Relaxed surfaces of MgGa2O4 (Fd-3m)

Miller indices refer to the conventional cell with roughly a = 8.3 Å. A slab's termination, or an adsorbate's site, needn't be the most stable one. Unless it was free, the lattice is the bulk crystal's, which may come from another functional.

A (100) slab (24 Ga, 12 Mg and 48 O atoms), relaxed in r2SCAN+rVV10 with the first 30 atoms held:
84
Lattice="5.8897 0 0 0 11.7795 0 0 0 26.814" pbc="T T F"
Mg 2.945 4.417 11.325
Mg 2.945 10.307 11.325
O 1.343 1.472 12.274
O 4.547 1.472 12.274
O 1.343 7.362 12.274
O 4.547 7.362 12.274
Ga 0 0 12.366
Ga 0 2.945 12.366
Ga 0 5.89 12.366
Ga 0 8.835 12.366
O 1.343 4.417 12.457
O 4.547 4.417 12.457
O 1.343 10.307 12.457
O 4.547 10.307 12.457
Mg 2.945 1.472 13.407
Mg 2.945 7.362 13.407
O 0 3.074 14.357
Ga 1.472 4.417 14.448
Ga 4.417 4.417 14.448
O 0 5.76 14.357
O 0 8.964 14.357
Ga 1.472 10.307 14.448
Ga 4.417 10.307 14.448
O 0 11.65 14.357
O 2.945 3.074 14.54
O 2.945 5.76 14.54
O 2.945 8.964 14.54
O 2.945 11.65 14.54
Mg 0 1.472 15.489
Mg 0 7.362 15.489
O 1.576 10.307 8.042
O 4.314 10.307 8.042
O 1.683 4.417 8.087
O 4.206 4.417 8.087
Mg 0 0.008 8.305
O 1.625 1.364 8.264
O 4.265 1.364 8.264
Ga 2.945 3 8.289
Ga 2.945 5.834 8.289
O 1.625 7.471 8.264
O 4.265 7.471 8.264
Mg 0 8.826 8.305
Ga 2.945 8.911 8.36
Ga 2.945 11.703 8.36
Mg 0 4.417 9.067
O 2.945 2.796 10.219
O 2.945 6.039 10.219
O 2.945 0.142 10.265
O 0 0.197 10.32
Ga 1.465 1.501 10.309
Ga 4.424 1.5 10.309
Ga 1.465 7.334 10.309
Ga 4.424 7.334 10.309
O 0 8.637 10.32
O 2.945 8.692 10.265
O 0 2.855 10.362
O 0 5.98 10.362
O 4.359 10.307 16.389
O 1.544 4.417 16.491
O 4.239 4.417 16.502
Ga 3.005 8.84 16.468
O 1.72 10.307 16.534
Ga 3.005 11.774 16.468
O 1.619 1.433 16.574
O 4.27 1.491 16.575
Ga 2.901 2.965 16.565
Ga 2.901 5.87 16.565
O 4.27 7.344 16.575
O 1.618 7.402 16.574
Mg 5.811 4.417 17.767
Mg 4.87 10.307 18.332
Ga 1.288 1.526 18.475
Ga 4.34 1.499 18.518
Ga 1.288 7.308 18.475
Ga 4.34 7.335 18.518
O 3.304 8.92 18.54
O 3.304 11.694 18.54
O 2.808 2.605 18.582
O 2.807 6.229 18.582
Mg 1.738 10.307 18.618
O 5.74 2.678 18.719
O 5.739 6.156 18.719
O 0.326 8.842 18.84
O 0.327 11.772 18.84

A (100) slab (24 Ga, 12 Mg and 48 O atoms), relaxed in r2SCAN+rVV10:
84
Lattice="8.3293 0 0 0 8.3293 0 0 0 26.814" pbc="T T F"
Mg 8.023 0.299 7.898
O 1.969 0.183 8.074
O 3.946 1.892 8.071
O 6.432 4.378 8.073
O 8.14 6.356 8.072
O 0.07 2.194 8.235
O 6.129 8.255 8.236
Ga 4.027 0.036 8.302
Ga 2.083 2.113 8.309
O 1.852 4.053 8.277
Ga 8.288 4.298 8.303
Ga 6.211 6.242 8.31
O 4.271 6.472 8.276
Mg 5.202 3.122 9.001
Mg 1.202 7.121 9.227
O 8.227 0.095 10.206
O 0.076 4.104 10.241
Ga 4.171 6.218 10.248
O 4.218 8.247 10.239
Ga 6.195 0.036 10.261
O 6.312 2.014 10.324
Ga 8.288 2.127 10.258
O 1.945 2.192 10.251
Ga 2.107 4.151 10.252
O 4.098 4.228 10.312
O 6.131 6.378 10.252
O 2.221 6.1 10.414
Mg 3.097 1.059 11.344
Mg 7.257 5.219 11.345
O 6.356 0.102 12.234
O 8.223 1.97 12.231
Ga 6.242 2.094 12.329
O 2.196 4.241 12.269
Ga 4.179 4.156 12.323
O 4.085 6.129 12.265
Ga 0.005 8.317 12.305
O 4.265 2.174 12.433
Ga 2.098 6.225 12.371
O 0.095 6.344 12.429
O 1.968 8.216 12.42
O 6.154 4.063 12.456
Mg 1.025 3.12 13.38
Mg 5.216 7.284 13.38
O 6.145 2.179 14.331
O 4.273 4.052 14.34
O 1.976 6.338 14.328
O 0.087 8.228 14.304
Ga 4.143 2.061 14.389
Ga -0.001 6.258 14.431
Ga 2.061 8.32 14.437
O 4.045 0.076 14.491
O 2.156 1.965 14.495
Ga 6.235 4.152 14.455
O 8.214 4.267 14.526
O 6.347 6.134 14.529
Mg 7.313 1.054 15.415
Mg 3.144 5.224 15.416
O 4.02 1.936 16.346
O 2.143 0.063 16.448
O 8.258 6.178 16.436
Ga 2.07 2.053 16.512
O 0.11 2.214 16.508
O 2.023 4.083 16.521
Ga 0.046 4.201 16.499
Ga 6.282 6.292 16.502
O 4.295 6.357 16.509
Ga 4.134 8.316 16.509
O 6.165 8.269 16.52
O 6.343 4.259 16.555
Mg 5.039 2.956 17.533
Mg 1.039 7.286 17.76
Ga 6.282 0.133 18.457
Ga 0.03 2.077 18.45
O 1.97 2.307 18.485
O 0.112 4.09 18.525
Ga 2.214 4.201 18.458
Ga 4.158 6.278 18.451
O 6.171 6.358 18.526
O 4.389 8.218 18.483
O 8.138 0.213 18.688
O 6.43 2.191 18.688
O 4.272 4.348 18.687
O 2.295 6.057 18.689
Mg 6.547 4.464 18.862

A (310) slab (32 Ga, 16 Mg and 64 O atoms), relaxed in r2SCAN+rVV10:
112
Lattice="8.3293 0 0 0 13.1698 0 0 0 24.9715" pbc="T T F"
O 5.992 2.971 7.151
O 2.428 2.777 7.275
Ga 4.161 3.068 7.496
O 8.001 11.485 7.561
Mg 7.073 1.547 7.933
O 4.411 4.949 7.871
Ga 6.341 4.648 8.021
O 4.452 11.341 7.978
Ga 6.332 11.43 8.046
O 8.237 4.791 8.061
Mg 4.512 6.963 8.347
O 2.128 6.773 8.498
O 2.263 0.114 8.551
O 6.411 6.546 8.601
O 6.048 0.089 8.653
Ga 0.129 6.58 8.687
Ga 4.086 13.154 8.741
Ga 2.048 1.957 8.937
Mg 0.988 11.848 8.94
O 4.136 1.948 9.108
O 0.179 8.409 9.061
O 0.086 2.039 9.224
Mg 2.942 5.154 9.207
Ga 2.031 8.496 9.318
O 4.031 8.61 9.252
Ga 4.179 10.501 9.737
O 2.163 10.395 9.804
O 6.181 10.667 9.844
O 1.958 3.749 9.942
Ga 0.031 3.937 9.876
O 6.367 4.075 9.881
Mg 7.329 9.185 10.417
O 8.273 5.859 10.504
O 4.269 6.056 10.512
O 4.288 12.403 10.499
Mg 5.227 2.627 10.583
Ga 6.293 5.956 10.555
Ga 6.253 12.529 10.591
O 8.236 12.549 10.579
Ga 0.056 1.28 11.12
O 1.987 1.41 11.102
O 6.169 7.795 11.242
Ga 4.182 7.921 11.212
O 2.189 8.021 11.191
O 6.379 1.203 11.25
O 4.062 9.82 11.642
O 0.094 3.189 11.709
Mg 3.104 0.011 11.85
Ga 2.115 3.215 11.803
Ga 2.091 9.902 11.791
Mg 1.063 6.59 11.931
O 0.102 9.933 11.926
O 4.096 3.387 11.959
O 6.135 5.403 12.439
O 2.217 5.135 12.499
Ga 4.169 5.271 12.519
O 1.97 11.718 12.532
Ga 0.004 11.85 12.453
O 6.381 11.986 12.473
O 8.261 0.564 13.012
O 4.267 7.187 13.046
Mg 5.228 10.531 13.041
Mg 7.269 3.94 13.122
Ga 6.28 0.736 13.169
Ga 6.256 7.219 13.181
O 4.259 0.762 13.263
O 8.227 7.3 13.329
O 2.215 2.747 13.721
O 2.005 9.326 13.729
O 6.354 9.1 13.781
Ga 0.017 9.2 13.76
O 6.152 2.541 13.87
Ga 4.22 2.671 13.851
Mg 1.063 1.324 14.388
Ga 2.088 4.592 14.381
O 4.072 4.572 14.393
Ga 2.128 11.165 14.416
O 0.123 4.718 14.472
O 0.104 11.065 14.46
O 4.108 11.262 14.468
Mg 3.165 7.936 14.555
O 6.123 0.201 15.029
Ga 4.196 0.014 15.096
O 2.017 6.453 15.128
O 2.202 13.046 15.091
Ga 0.015 6.62 15.235
O 6.328 6.726 15.168
O 4.251 1.912 15.747
O 8.196 8.51 15.719
Ga 6.196 8.625 15.653
Mg 7.107 11.967 15.764
O 8.301 2.003 15.864
O 4.344 8.712 15.911
Ga 6.213 1.994 16.034
Mg 5.153 5.273 16.032
Ga 8.25 3.967 16.23
O 1.883 3.862 16.319
Ga 4.294 10.54 16.284
O 6.427 3.837 16.42
O 2.247 10.575 16.371
O 6.293 10.348 16.473
Mg 0.347 10.158 16.624
Ga 2.167 5.69 16.925
O 4.072 12.33 16.911
Mg 2.908 2.404 17.039
O 0.287 5.779 16.993
Ga 2.177 12.473 16.95
O 0.247 12.172 17.101
O 3.837 5.636 17.411
Ga 8.326 0.883 17.475
O 6.593 1.174 17.696
O 1.827 0.98 17.821

A (110) slab (32 Ga, 16 Mg and 64 O atoms), relaxed in r2SCAN+rVV10:
112
Lattice="8.3293 0 0 0 11.7795 0 0 0 26.0995" pbc="T T F"
O 7.864 3.452 7.333
O 0.465 8.327 7.333
O 4.414 4.36 7.358
O 3.915 7.419 7.358
Ga 6.275 4.245 7.548
Ga 2.054 7.535 7.548
Mg 7.209 1.672 8.525
Mg 0.92 4.266 8.545
Ga 4.165 5.89 8.549
Mg 7.409 7.514 8.545
Mg 1.12 10.108 8.525
O 5.989 0.058 8.552
O 2.209 2.844 8.649
O 6.254 5.813 8.633
O 2.076 5.966 8.633
O 6.12 8.936 8.649
O 2.34 11.721 8.552
Ga 4.165 0 8.907
Ga 3.994 3.131 8.873
Ga 4.335 8.648 8.873
O 5.905 3.006 8.989
O 2.424 8.773 8.989
Ga 1.983 1.419 9.888
Ga 6.346 10.36 9.888
O 3.977 1.506 10.013
O 4.352 10.274 10.013
O 0.06 1.47 10.094
O 4.221 4.573 10.097
O 4.109 7.206 10.097
O 8.269 10.309 10.094
O 8.187 4.432 10.265
Ga 6.195 4.481 10.29
O 0.142 7.347 10.265
Ga 2.134 7.299 10.29
Ga 0 0 11.479
O 1.966 0.128 11.459
Mg 5.247 1.491 11.537
O 1.957 2.818 11.511
O 6.372 8.962 11.511
Mg 3.083 10.288 11.537
O 6.363 11.651 11.459
Ga 0.008 2.962 11.566
Ga 0 5.89 11.639
Ga 8.321 8.817 11.566
O 6.341 3.105 11.694
Mg 3.089 4.41 11.69
O 6.357 5.778 11.706
O 1.972 6.001 11.706
Mg 5.24 7.369 11.69
O 1.988 8.675 11.694
O 0.091 1.457 12.825
O 8.239 10.322 12.825
Ga 2.117 1.476 12.904
Ga 6.213 10.303 12.904
O 8.255 4.414 12.974
O 0.074 7.365 12.974
O 4.091 1.475 13.125
O 4.239 10.304 13.125
Ga 6.281 4.413 13.195
Ga 2.048 7.366 13.195
O 4.255 4.432 13.274
O 4.074 7.347 13.274
O 2.192 0.112 14.394
Mg 7.254 1.48 14.41
O 2.176 2.785 14.406
O 6.153 8.995 14.406
Mg 1.076 10.3 14.41
O 6.137 11.668 14.394
Ga 4.165 0 14.46
Ga 4.173 2.927 14.533
Ga 4.156 8.852 14.533
O 6.122 3.072 14.589
Mg 1.082 4.399 14.562
O 6.131 5.761 14.64
Ga 4.165 5.89 14.621
O 2.198 6.018 14.64
Mg 7.247 7.381 14.562
O 2.207 8.707 14.589
Ga 2.031 1.409 15.809
O 4.022 1.458 15.834
O 4.307 10.322 15.834
Ga 6.299 10.37 15.809
O 0.056 1.317 16.002
O 4.225 4.419 16.005
O 4.105 7.36 16.005
O 8.273 10.463 16.002
O 8.142 4.384 16.087
O 0.188 7.395 16.087
Ga 6.148 4.471 16.212
Ga 2.182 7.309 16.212
O 1.74 2.884 17.11
O 6.589 8.896 17.11
Ga 8.159 2.758 17.226
Ga 0 5.89 17.192
Ga 0.171 9.021 17.226
O 2.089 0.077 17.466
O 6.374 3.046 17.45
O 1.824 5.831 17.547
O 6.505 5.948 17.547
O 1.956 8.733 17.45
O 6.24 11.703 17.466
Ga 0 0 17.55
Mg 5.085 1.624 17.555
Mg 3.045 4.218 17.574
Mg 5.285 7.561 17.574
Mg 3.245 10.155 17.555
Ga 2.111 1.645 18.552
Ga 6.219 10.134 18.552
O 0.25 1.53 18.741
O 8.08 10.25 18.741
O 3.699 2.438 18.766
O 4.63 9.342 18.766

A (100) slab (40 Ga, 20 Mg and 80 O atoms), relaxed in r2SCAN+rVV10 with the first 54 atoms held:
140
Lattice="5.8897 0 0 0 11.7795 0 0 0 35.1433" pbc="T T F"
O 0 3.074 14.357
Ga 1.472 4.417 14.448
Ga 4.417 4.417 14.448
O 0 5.76 14.357
O 0 8.964 14.357
Ga 1.472 10.307 14.448
Ga 4.417 10.307 14.448
O 0 11.65 14.357
O 2.945 3.074 14.54
O 2.945 5.76 14.54
O 2.945 8.964 14.54
O 2.945 11.65 14.54
Mg 0 1.472 15.489
Mg 0 7.362 15.489
O 1.602 4.417 16.439
O 4.288 4.417 16.439
O 1.602 10.307 16.439
O 4.288 10.307 16.439
Ga 2.945 0 16.531
Ga 2.945 2.945 16.531
Ga 2.945 5.89 16.531
Ga 2.945 8.835 16.531
O 1.602 1.472 16.622
O 4.288 1.472 16.622
O 1.602 7.362 16.622
O 4.288 7.362 16.622
Mg 0 4.417 17.572
Mg 0 10.307 17.572
O 2.945 0.129 18.521
O 2.945 2.816 18.521
O 2.945 6.019 18.521
O 2.945 8.705 18.521
Ga 1.472 1.472 18.613
Ga 4.417 1.472 18.613
Ga 1.472 7.362 18.613
Ga 4.417 7.362 18.613
O 0 0.129 18.704
O 0 2.816 18.704
O 0 6.019 18.704
O 0 8.705 18.704
Mg 2.945 4.417 19.654
Mg 2.945 10.307 19.654
O 1.343 1.472 20.604
O 4.547 1.472 20.604
O 1.343 7.362 20.604
O 4.547 7.362 20.604
Ga 0 0 20.695
Ga 0 2.945 20.695
Ga 0 5.89 20.695
Ga 0 8.835 20.695
O 1.343 4.417 20.787
O 4.547 4.417 20.787
O 1.343 10.307 20.787
O 4.547 10.307 20.787
O 1.684 4.417 8.094
O 4.206 4.417 8.094
O 1.575 10.307 8.06
O 4.314 10.307 8.06
Mg 0 0.009 8.317
O 1.626 1.363 8.282
O 4.264 1.363 8.282
Ga 2.945 3.001 8.301
Ga 2.945 5.833 8.301
O 1.626 7.471 8.282
O 4.264 7.471 8.282
Mg 0 8.825 8.316
Ga 2.945 8.913 8.384
Ga 2.945 11.701 8.384
Mg 0 4.417 9.071
O 2.945 2.801 10.232
O 2.945 6.034 10.232
O 2.945 0.14 10.29
O 0 0.198 10.327
Ga 1.467 1.506 10.324
Ga 4.423 1.506 10.324
Ga 1.467 7.329 10.324
Ga 4.423 7.329 10.324
O 0 8.636 10.327
O 2.945 8.694 10.29
O 0 2.858 10.367
O 0 5.976 10.367
Mg 2.945 4.417 11.348
Mg 2.945 10.307 11.369
O 1.333 1.479 12.287
O 4.557 1.479 12.287
O 1.333 7.355 12.287
O 4.557 7.355 12.287
Ga 0 8.844 12.343
Ga 0 11.77 12.343
Ga 0 2.956 12.369
Ga 0 5.878 12.369
O 1.344 4.417 12.47
O 4.546 4.417 12.47
O 1.328 10.307 12.462
O 4.561 10.307 12.462
Mg 2.945 1.472 13.415
Mg 2.945 7.363 13.415
Mg 2.941 1.446 21.733
Mg 2.941 7.388 21.733
O 0.025 3.079 22.661
O 0.025 5.756 22.661
O 5.866 8.974 22.693
O 5.866 11.641 22.693
O 2.957 3.08 22.815
Ga 1.478 4.417 22.786
Ga 4.452 4.417 22.753
O 2.957 5.755 22.815
Ga 1.44 10.307 22.802
Ga 4.393 10.307 22.805
O 2.913 8.982 22.907
O 2.913 11.632 22.907
Mg 5.886 1.495 23.783
Mg 5.886 7.339 23.783
O 4.362 4.417 24.689
Ga 3.01 2.944 24.753
O 1.723 4.417 24.823
Ga 3.01 5.89 24.753
O 1.523 10.307 24.847
O 1.612 1.521 24.883
O 4.27 1.457 24.884
O 1.612 7.314 24.883
O 4.271 7.377 24.884
Ga 2.887 8.858 24.908
O 4.226 10.307 24.852
Ga 2.887 11.756 24.908
Mg 5.797 10.307 26.111
Mg 4.845 4.417 26.641
Ga 1.281 1.428 26.783
Ga 4.342 1.462 26.827
O 3.285 3.036 26.839
O 3.285 5.799 26.839
Ga 1.282 7.407 26.783
Ga 4.342 7.372 26.827
O 2.805 0.354 26.902
Mg 1.721 4.417 26.906
O 2.805 8.48 26.902
O 5.735 0.277 27.046
O 5.735 8.558 27.046
O 0.303 2.956 27.137
O 0.303 5.879 27.137
